Relaxed structures: Pm-3m BaZrO3(110) on P21/c SrBiO3(010)

2 cells of BaZrO3(110) on 1 of SrBiO3(010), with [1-10] along [100]; the film is strained by +1.1% and +0.1% in the plane and −0.2% along its normal. The learned potential PET-MAD placed the film on the substrate, for up to three pairs of terminations. DFT then relaxed up to 6 Å on each side of the interface, with the rest of the substrate held and the rest of the film rigid, and the same atoms of each slab alone.

The interface (14 Ba, 16 Bi, 90 O, 16 Sr and 14 Zr atoms), relaxed in r2SCAN+rVV10:
150
Lattice="5.9366 0 0 0 8.4787 0 0 0 57.6" pbc="T T F"
O 2.017 0.178 6.846
O 2.196 4.132 6.773
O 5.594 2.022 7.431
Sr 3.011 6.359 7.444
Bi 0.302 4.194 7.52
Bi 0.252 0.072 7.828
Sr 3.162 2.161 7.819
O 0.532 6.455 7.887
O 4.297 8.163 8.674
O 4.075 4.813 9.063
O 1.095 3.921 9.537
O 0.988 0.391 9.709
O 3.486 2.247 10.41
Sr 5.824 6.309 10.386
Bi 2.954 0.021 10.734
Bi 2.941 4.277 10.688
Sr 0.01 2.209 11.031
O 2.315 6.28 10.995
O 4.687 4.677 11.876
O 4.83 7.989 12.01
O 1.862 3.75 12.461
O 1.718 0.437 12.595
O 5.32 2.019 13.51
Sr 3.046 6.366 13.455
Bi 0 0 13.765
Bi 0 4.239 13.765
O 0.617 6.46 14.021
Sr 2.891 2.113 14.075
O 4.218 8.042 14.936
O 4.075 4.729 15.07
O 1.107 0.489 15.521
O 1.25 3.802 15.655
Sr 5.859 6.352 16.516
O 3.585 2.22 16.57
Bi 2.968 0 16.826
Bi 2.968 4.239 16.826
Sr 0.078 2.127 17.136
O 2.352 6.259 17.081
O 4.687 4.677 17.996
O 4.83 7.989 18.13
O 1.862 3.75 18.581
O 1.718 0.437 18.715
O 5.32 2.019 19.631
Sr 3.046 6.366 19.576
Bi 0 0 19.886
Bi 0 4.239 19.886
O 0.617 6.46 20.141
Sr 2.891 2.113 20.196
O 4.218 8.042 21.056
O 4.075 4.729 21.191
O 1.107 0.489 21.642
O 1.25 3.802 21.776
Sr 5.859 6.352 22.636
O 3.585 2.22 22.691
Bi 2.968 0 22.946
Bi 2.968 4.239 22.946
O 2.352 6.259 23.202
Sr 0.078 2.127 23.256
O 4.687 4.677 24.117
O 4.83 7.989 24.251
O 1.862 3.75 24.702
O 1.718 0.437 24.836
O 5.304 2.029 25.744
Sr 3.069 6.355 25.698
Bi 0.002 0 25.997
Bi 0.028 4.26 26.005
Sr 2.881 2.095 26.325
O 0.663 6.472 26.327
O 4.246 8.033 27.138
O 4.162 4.772 27.417
O 1.055 0.549 27.728
O 1.305 3.762 27.815
Sr 5.814 6.413 28.861
O 3.501 2.253 28.975
Bi 2.921 8.456 29.023
Bi 2.937 4.276 29.058
Sr 0.051 2.143 29.341
O 2.364 6.272 29.298
O 4.608 4.561 30.405
O 4.677 8.191 30.43
O 1.583 0.325 30.744
O 1.601 3.911 30.692
O 5.698 2.145 32.008
Zr 0.018 4.273 32.041
Ba 2.99 6.385 32.04
Zr 0.017 8.468 32.026
Ba 2.983 2.118 32.139
O 0.226 6.357 32.121
O 4.417 4.34 33.456
O 4.411 8.408 33.472
O 1.435 0.106 33.592
O 1.436 4.143 33.562
Zr 2.967 0.006 34.998
Ba 0.002 2.122 34.998
O 3.045 2.134 35.006
Zr 2.969 4.254 35.001
Ba 0.01 6.379 34.995
O 2.922 6.365 35.002
O 1.491 0.01 36.474
O 4.459 0.01 36.474
O 1.491 4.249 36.474
O 4.459 4.249 36.474
Zr 0.007 0.01 37.954
O 0.007 2.13 37.954
Ba 2.975 2.13 37.954
Zr 0.007 4.249 37.954
O 0.007 6.369 37.954
Ba 2.975 6.369 37.954
O 1.491 0.01 39.434
O 4.459 0.01 39.434
O 1.491 4.249 39.434
O 4.459 4.249 39.434
Zr 2.975 0.01 40.915
Ba 0.007 2.13 40.915
O 2.975 2.13 40.915
Zr 2.975 4.249 40.915
Ba 0.007 6.369 40.915
O 2.975 6.369 40.915
O 1.491 0.01 42.395
O 4.459 0.01 42.395
O 1.491 4.249 42.395
O 4.459 4.249 42.395
Zr 0.007 0.01 43.875
O 0.007 2.13 43.875
Ba 2.975 2.13 43.875
Zr 0.007 4.249 43.875
O 0.007 6.369 43.875
Ba 2.975 6.369 43.875
O 1.491 0.01 45.355
O 4.459 0.01 45.355
O 1.491 4.249 45.355
O 4.459 4.249 45.355
Ba 0.014 2.131 46.797
O 2.962 2.131 46.846
Ba 0.014 6.371 46.797
O 2.962 6.371 46.846
Zr 3.008 0.013 46.851
Zr 3.008 4.252 46.851
O 1.282 0.009 48.109
O 1.282 4.248 48.109
O 4.284 0.011 48.473
O 4.284 4.251 48.473
Zr 0.223 0.012 49.757
Ba 3.015 2.133 49.847
Zr 0.223 4.252 49.757
Ba 3.015 6.373 49.847
O 5.79 2.132 49.864
O 5.79 6.371 49.864
O 1.819 0.011 50.827
O 1.819 4.25 50.827

The strained slab of Pm-3m BaZrO3(110) alone (14 Ba, 42 O and 14 Zr atoms), relaxed in r2SCAN+rVV10:
70
Lattice="5.9366 0 0 0 8.4787 0 0 0 33.6" pbc="T T F"
O 1.799 0.01 6.892
O 1.799 4.249 6.892
Ba 3.011 2.13 7.858
O 5.792 2.129 7.87
Ba 3.011 6.369 7.855
O 5.793 6.369 7.872
Zr 0.213 0.01 7.971
Zr 0.214 4.249 7.971
O 4.277 0.009 9.24
O 4.278 4.25 9.24
O 1.279 0.01 9.617
O 1.28 4.248 9.616
Zr 3.007 0.009 10.867
Ba 0.014 2.13 10.921
O 2.969 2.129 10.874
Zr 3.007 4.249 10.867
Ba 0.014 6.368 10.921
O 2.968 6.368 10.874
O 1.493 0.009 12.361
O 4.461 0.009 12.361
O 1.493 4.248 12.361
O 4.461 4.248 12.361
Zr 0.009 0.009 13.841
O 0.009 2.129 13.841
Ba 2.977 2.129 13.841
Zr 0.009 4.248 13.841
O 0.009 6.368 13.841
Ba 2.977 6.368 13.841
O 1.493 0.009 15.321
O 4.461 0.009 15.321
O 1.493 4.248 15.321
O 4.461 4.248 15.321
Zr 2.977 0.009 16.802
Ba 0.009 2.129 16.802
O 2.977 2.129 16.802
Zr 2.977 4.248 16.802
Ba 0.009 6.368 16.802
O 2.977 6.368 16.802
O 1.493 0.009 18.282
O 4.461 0.009 18.282
O 1.493 4.248 18.282
O 4.461 4.248 18.282
Zr 0.009 0.009 19.762
O 0.009 2.129 19.762
Ba 2.977 2.129 19.762
Zr 0.009 4.248 19.762
O 0.009 6.368 19.762
Ba 2.977 6.368 19.762
O 1.493 0.009 21.242
O 4.461 0.009 21.242
O 1.493 4.248 21.242
O 4.461 4.248 21.242
Zr 3.01 0.011 22.738
Ba 0.016 2.13 22.684
O 2.964 2.13 22.733
Zr 3.01 4.251 22.738
Ba 0.016 6.369 22.684
O 2.964 6.37 22.733
O 1.284 0.008 23.996
O 1.284 4.247 23.996
O 4.286 0.01 24.36
O 4.286 4.25 24.36
Zr 0.225 0.011 25.644
Zr 0.225 4.25 25.644
Ba 3.017 2.132 25.734
Ba 3.017 6.371 25.734
O 5.792 2.131 25.751
O 5.792 6.37 25.751
O 1.821 0.009 26.713
O 1.821 4.249 26.713

The interface (14 Ba, 16 Bi, 90 O, 16 Sr and 14 Zr atoms), relaxed in r2SCAN+rVV10:
150
Lattice="5.9366 0 0 0 8.4787 0 0 0 57.6" pbc="T T F"
O 4.599 4.269 6.566
O 1.898 3.98 6.854
Sr 3.134 6.045 7.353
Bi 0.159 0.109 7.8
Bi 0.197 4.249 7.846
Sr 3.337 2.408 7.902
O 0.584 6.333 8.044
O 4.066 8.331 8.103
O 5.718 2.246 8.374
O 4.115 4.814 9.211
O 0.832 0.131 9.806
O 1.094 4.112 9.832
O 3.363 2.263 10.506
Sr 5.891 6.328 10.565
Bi 2.847 0.009 10.832
Bi 2.949 4.298 10.862
Sr 5.91 2.176 11.008
O 2.368 6.308 11.19
O 4.687 4.677 12
O 4.83 7.989 12.134
O 1.862 3.75 12.586
O 1.718 0.437 12.72
O 5.32 2.019 13.635
Sr 3.046 6.366 13.58
Bi 0 0 13.89
Bi 0 4.239 13.89
O 0.617 6.46 14.146
Sr 2.891 2.113 14.2
O 4.218 8.042 15.061
O 4.075 4.729 15.195
O 1.107 0.489 15.646
O 1.25 3.802 15.78
Sr 5.859 6.352 16.64
O 3.585 2.22 16.695
Bi 2.968 0 16.951
Bi 2.968 4.239 16.951
O 2.352 6.259 17.206
Sr 0.078 2.127 17.261
O 4.687 4.677 18.121
O 4.83 7.989 18.255
O 1.862 3.75 18.706
O 1.718 0.437 18.84
Sr 3.046 6.366 19.701
O 5.32 2.019 19.756
Bi 0 0 20.011
Bi 0 4.239 20.011
Sr 2.891 2.113 20.321
O 0.617 6.46 20.266
O 4.218 8.042 21.181
O 4.075 4.729 21.316
O 1.107 0.489 21.767
O 1.25 3.802 21.901
O 3.585 2.22 22.816
Sr 5.859 6.352 22.761
Bi 2.968 0 23.071
Bi 2.968 4.239 23.071
O 2.352 6.259 23.326
Sr 0.078 2.127 23.381
O 4.687 4.677 24.242
O 4.83 7.989 24.376
O 1.862 3.75 24.827
O 1.718 0.437 24.961
Sr 3.125 6.326 25.845
O 5.55 2.005 26.081
Bi 0.033 8.424 26.114
Sr 3.051 2.027 26.159
Bi 0.079 4.33 26.276
O 0.687 6.456 26.31
O 4.247 8.061 27.212
O 4.201 4.835 27.64
O 1.333 0.265 27.947
O 1.123 4.22 28.23
O 3.365 2.208 28.455
Sr 5.84 6.572 28.921
Sr 5.843 2.129 28.952
Bi 2.857 0.369 29.427
Bi 3.077 4.157 29.381
O 4.793 0.105 29.875
O 1.965 7.154 30.356
O 1.754 1.716 30.635
O 4.493 2.821 30.878
O 4.634 5.98 30.923
Zr 3.16 6.497 32.166
Ba 0.119 0.126 32.256
Zr 3.11 2.279 32.284
O 2.679 4.408 32.295
O 3.305 0.159 32.403
Ba 0.056 4.365 32.397
O 1.472 6.615 33.592
O 1.5 2.177 33.656
O 4.493 2.398 33.777
O 4.462 6.392 33.766
O 0.019 0.148 35.2
Ba 3.073 0.123 35.167
Zr 0.102 2.258 35.211
O 0.16 4.391 35.219
Ba 3.052 4.408 35.202
Zr 0.103 6.511 35.177
O 1.579 2.268 36.664
O 4.547 2.268 36.664
O 1.579 6.507 36.664
O 4.547 6.507 36.664
Ba 0.095 0.148 38.144
O 3.063 0.148 38.144
Zr 3.063 2.268 38.144
Ba 0.095 4.388 38.144
O 3.063 4.388 38.144
Zr 3.063 6.507 38.144
O 1.579 2.268 39.624
O 4.547 2.268 39.624
O 1.579 6.507 39.624
O 4.547 6.507 39.624
O 0.095 0.148 41.104
Ba 3.063 0.148 41.104
Zr 0.095 2.268 41.104
O 0.095 4.388 41.104
Ba 3.063 4.388 41.104
Zr 0.095 6.507 41.104
O 1.579 2.268 42.585
O 4.547 2.268 42.585
O 1.579 6.507 42.585
O 4.547 6.507 42.585
Ba 0.095 0.148 44.065
O 3.063 0.148 44.065
Zr 3.063 2.268 44.065
Ba 0.095 4.388 44.065
O 3.063 4.388 44.065
Zr 3.063 6.507 44.065
O 1.579 2.268 45.545
O 4.547 2.268 45.545
O 1.579 6.507 45.545
O 4.547 6.507 45.545
O 0.082 0.15 47.036
Ba 3.07 0.15 46.987
Zr 0.127 2.271 47.041
O 0.082 4.389 47.036
Ba 3.07 4.389 46.987
Zr 0.127 6.51 47.041
O 4.339 2.267 48.298
O 4.339 6.506 48.298
O 1.404 2.269 48.663
O 1.404 6.509 48.663
Zr 3.279 2.27 49.947
Zr 3.279 6.509 49.947
Ba 0.135 0.152 50.037
Ba 0.135 4.391 50.037
O 2.91 0.15 50.054
O 2.91 4.39 50.054
O 4.875 2.268 51.016
O 4.875 6.508 51.016
